Relaxed point defects in LaNi2ZnAl4 (Immm)

Each is one defect in a periodic cell, named by the atoms that it adds and removes. Nearby atoms may have rearranged, and its site needn't be the most stable one. Unless it was free, the lattice is the bulk crystal's, which may come from another functional.

One interstitial Br atom (Al32BrLa8Ni16Zn8), relaxed in r2SCAN with the lattice free:
65
Lattice="-8.0295 7.067 0.0002 0 -7.0674 9.8031 16.0589 -14.1347 19.6062" pbc="T T T"
Al -6.04 4.855 1.532
Ni -2.028 -0.009 2.489
Al 0.001 -1.311 3.283
Al -3.98 1.363 3.301
La 2.003 -3.516 4.883
Zn -2.171 -0.153 4.883
Al 0.001 -1.311 6.482
Al -3.98 1.363 6.464
Ni -2.028 -0.009 7.277
Ni 0.001 -3.526 7.387
Al 2.021 -4.867 8.174
Al -1.987 -2.212 8.234
Al 1.99 -2.212 8.234
Zn 0.001 -3.559 9.697
Zn 4.016 -3.537 9.784
La -4.014 -0.023 9.784
La 8.031 -7.117 9.931
Al -2.085 -4.835 11.288
Al 2.087 -4.835 11.288
Al -2.012 -2.195 11.364
Al 2.014 -2.195 11.364
Ni 0.001 -3.467 11.981
Ni -4.03 -3.506 12.117
Ni 2.03 -7.077 12.292
Ni 6.019 -7.065 12.368
Al 0.001 -5.854 12.45
Al 3.992 -8.344 12.983
Al 8.031 -8.38 13.11
Al 3.982 -5.704 13.104
La 5.845 -10.28 14.686
La 10.216 -10.28 14.686
Zn 2.173 -7.22 14.686
Zn 5.97 -6.98 14.686
Br 0.001 -5.031 14.686
Al 8.031 -8.38 16.261
Al 3.982 -5.704 16.267
Al 3.992 -8.344 16.389
Al 0.001 -5.854 16.922
Ni 6.019 -7.065 17.004
Ni 2.03 -7.077 17.08
Ni 3.999 -10.573 17.254
Ni 8.031 -10.534 17.391
Al 6.017 -9.262 18.008
Al 10.044 -9.262 18.008
Al 5.945 -11.903 18.084
Al 10.116 -11.903 18.084
La 8.031 -7.117 19.441
Zn 12.045 -10.604 19.587
La 4.016 -7.09 19.588
Zn 8.031 -10.627 19.675
Al 6.042 -9.28 21.138
Al 6.011 -11.934 21.197
Al 10.051 -11.934 21.197
Ni 4.033 -10.573 21.92
Ni 8.031 -10.593 21.985
Ni 10.042 -14.132 22.171
Al 12.069 -15.411 22.786
Al 8.031 -12.8 22.92
La 14.058 -17.651 24.489
Zn 10.091 -14.048 24.489
Al 8.031 -12.8 26.059
Al 12.069 -15.411 26.192
Ni 10.042 -14.132 26.807
Ni 12.062 -17.64 27.057
Al 14.04 -19.001 27.78
